Relaxed point defects in Bi3SbTe6 (R3m)

Each is one defect in a periodic cell, named by the atoms that it adds and removes. Nearby atoms may have rearranged, and its site needn't be the most stable one. Unless it was free, the lattice is the bulk crystal's, which may come from another functional.

One Bi vacancy (Bi20Sb7Te42, net moment 1 μB), relaxed in r2SCAN+rVV10:
69
Lattice="8.731 7.5613 0 -10.9137 3.7806 0 -15.2792 1.2602 20.907" pbc="T T T"
Bi 2.184 3.72 0.024
Bi -4.227 7.554 0.121
Te -2.165 11.228 0.54
Te -4.357 5.02 1.722
Te 0.016 5.066 1.714
Te -6.515 8.759 1.735
Te 2.21 8.793 1.707
Te -2.109 1.238 1.813
Te -8.766 4.997 1.818
Te -8.775 2.504 4.697
Te -4.375 2.513 4.684
Te -10.931 6.319 4.719
Te -6.585 6.296 4.694
Te -2.201 6.329 4.69
Te 2.163 6.301 4.702
Te -4.361 10.065 4.696
Bi -10.934 3.779 6.432
Bi -6.58 3.78 6.411
Bi -2.203 3.786 6.429
Bi -8.751 7.572 6.445
Bi -4.37 7.559 6.426
Bi -0.018 7.56 6.43
Bi -6.561 11.339 6.415
Te -6.562 1.26 8.483
Te -8.741 5.04 8.486
Te -4.399 5.04 8.484
Te -13.121 5.062 8.478
Te -10.943 8.825 8.492
Te -6.567 8.83 8.49
Te -2.208 8.825 8.485
Bi -13.117 2.525 10.543
Bi -15.296 6.305 10.543
Bi -10.934 6.313 10.547
Bi -6.571 6.313 10.546
Bi -2.21 6.308 10.549
Bi -8.743 10.086 10.539
Bi -8.744 2.527 10.551
Te -15.3 3.788 12.274
Te -10.935 3.787 12.274
Te -6.565 3.792 12.281
Te -13.119 7.569 12.28
Te -8.754 7.566 12.274
Te -4.388 7.586 12.278
Te -10.935 11.345 12.272
Te -10.894 1.297 15.284
Te -17.472 5.01 15.271
Te -13.096 5.043 15.286
Te -8.729 5.037 15.262
Te -10.93 8.813 15.295
Te -6.566 8.827 15.272
Te -15.28 8.884 15.264
Sb -19.599 6.275 16.944
Sb -10.756 6.341 16.929
Sb -6.473 6.324 16.866
Sb -8.708 9.989 16.905
Sb -13.21 10.147 16.943
Sb -12.988 2.604 16.967
Sb -15.292 6.103 16.981
Te -15.27 3.783 18.831
Te -19.652 3.781 18.906
Te -10.873 3.802 18.904
Te -17.463 7.553 18.875
Te -8.71 7.562 18.873
Te -15.319 11.373 18.864
Te -13.125 7.593 18.969
Bi -21.783 4.977 20.848
Bi -15.167 8.777 20.793
Bi -17.421 5.05 20.87
Bi -10.844 8.745 20.902
